Relaxed structures: NiO2

In NiO2, every Ni atom was replaced by Pd or Pt. Each began in the structure of NiO2, and the atoms and the lattice relaxed within its symmetry.

NiO2 (P-3m1), relaxed in vdW-DF3-opt1 (Quantum ESPRESSO) (doubtful: it relaxed to a cell whose proportions differ from the given one's by over 8%):
{"group": "P-3m1", "cell": {"a": 2.786, "c": 4.268}, "sites": [["Ni", "1a", 0, 0, 0], ["O", "2d", "1/3", "2/3", 0.7813]]}

NiO2 (P-3m1), relaxed in LDA+U (SIESTA) (doubtful: it relaxed to a cell whose proportions differ from the given one's by over 8%):
{"group": "P-3m1", "cell": {"a": 2.756, "c": 4.093}, "sites": [["Ni", "1a", 0, 0, 0], ["O", "2d", "1/3", "2/3", 0.7703]]}

PdO2 (P-3m1), unstable to distortion according to a learned potential, relaxed in HSE06+D3 (VASP):
{"group": "P-3m1", "cell": {"a": 3.024, "c": 4.338}, "sites": [["O", "2d", "1/3", "2/3", 0.2201], ["Pd", "1a", 0, 0, 0]]}

PdO2 (P-3m1), unstable to distortion according to a learned potential, relaxed in rVV10 (our DFT code) (doubtful: it relaxed to a cell whose proportions differ from the given one's by over 8%):
{"group": "P-3m1", "cell": {"a": 3.119, "c": 4.141}, "sites": [["O", "2d", "1/3", "2/3", 0.2371], ["Pd", "1a", 0, 0, 0]]}

PdO2 (P-3m1), unstable to distortion according to a learned potential, relaxed in LDA (VASP) (doubtful: it relaxed to a cell whose proportions differ from the given one's by over 8%):
{"group": "P-3m1", "cell": {"a": 3.039, "c": 4.013}, "sites": [["O", "2d", "1/3", "2/3", 0.7644], ["Pd", "1a", 0, 0, 0]]}

PdO2 (P-3m1), unstable to distortion according to a learned potential, relaxed in vdW-DF3-opt1 (Quantum ESPRESSO):
{"group": "P-3m1", "cell": {"a": 3.071, "c": 4.111}, "sites": [["O", "2d", "1/3", "2/3", 0.2358], ["Pd", "1a", 0, 0, 0]]}

PdO2 (P-3m1), unstable to distortion according to a learned potential, relaxed in LDA+U (SIESTA) (doubtful: it relaxed to a cell whose proportions differ from the given one's by over 8%):
{"group": "P-3m1", "cell": {"a": 3.044, "c": 3.874}, "sites": [["O", "2d", "1/3", "2/3", 0.7536], ["Pd", "1a", 0, 0, 0]]}

PtO2 (P-3m1), relaxed in HSE06+D3 (VASP):
{"group": "P-3m1", "cell": {"a": 3.099, "c": 4.231}, "sites": [["O", "2d", "1/3", "2/3", 0.7815], ["Pt", "1a", 0, 0, 0]]}

PtO2 (P-3m1), relaxed in LDA (VASP):
{"group": "P-3m1", "cell": {"a": 3.118, "c": 3.949}, "sites": [["O", "2d", "1/3", "2/3", 0.2309], ["Pt", "1a", 0, 0, 0]]}

PtO2 (P-3m1), relaxed in vdW-DF3-opt1 (Quantum ESPRESSO):
{"group": "P-3m1", "cell": {"a": 3.134, "c": 4.049}, "sites": [["O", "2d", "1/3", "2/3", 0.7704], ["Pt", "1a", 0, 0, 0]]}

PtO2 (P-3m1), held on the lattice of NiO2, relaxed in HSE06+D3 (VASP) (doubtful: two programs disagree under rVV10):
{"group": "P-3m1", "cell": {"a": 2.761, "c": 4.585}, "sites": [["O", "2d", "1/3", "2/3", 0.7478], ["Pt", "1a", 0, 0, 0]]}

PtO2 (P-3m1), held on the lattice of NiO2, relaxed in rVV10 (our DFT code) (doubtful: it relaxed to a cell whose proportions differ from the given one's by over 8%):
{"group": "P-3m1", "cell": {"a": 2.843, "c": 4.282}, "sites": [["O", "2d", "1/3", "2/3", 0.2713], ["Pt", "1a", 0, 0, 0]]}

PtO2 (P-3m1), held on the lattice of NiO2, relaxed in r2SCAN+D3(BJ) (our DFT code) (doubtful: two programs disagree under rVV10):
{"group": "P-3m1", "cell": {"a": 2.773, "c": 4.396}, "sites": [["O", "2d", "1/3", "2/3", 0.2643], ["Pt", "1a", 0, 0, 0]]}

PtO2 (P-3m1), held on the lattice of NiO2, relaxed in LDA (VASP) (doubtful: it relaxed to a cell whose proportions differ from the given one's by over 8%):
{"group": "P-3m1", "cell": {"a": 2.771, "c": 4.144}, "sites": [["O", "2d", "1/3", "2/3", 0.2771], ["Pt", "1a", 0, 0, 0]]}

PtO2 (P-3m1), held on the lattice of NiO2, relaxed in vdW-DF3-opt1 (Quantum ESPRESSO) (doubtful: it relaxed to a cell whose proportions differ from the given one's by over 8%):
{"group": "P-3m1", "cell": {"a": 2.786, "c": 4.268}, "sites": [["O", "2d", "1/3", "2/3", 0.7282], ["Pt", "1a", 0, 0, 0]]}

PtO2 (P-3m1), held on the lattice of NiO2, relaxed in r2SCAN+rVV10 (our DFT code):
{"group": "P-3m1", "cell": {"a": 2.773, "c": 4.332}, "sites": [["O", "2d", "1/3", "2/3", 0.7322], ["Pt", "1a", 0, 0, 0]]}

PtO2 (P-3m1), held on the lattice of NiO2, relaxed in LDA+U (SIESTA) (doubtful: it relaxed to a cell whose proportions differ from the given one's by over 8%):
{"group": "P-3m1", "cell": {"a": 2.756, "c": 4.094}, "sites": [["O", "2d", "1/3", "2/3", 0.2816], ["Pt", "1a", 0, 0, 0]]}
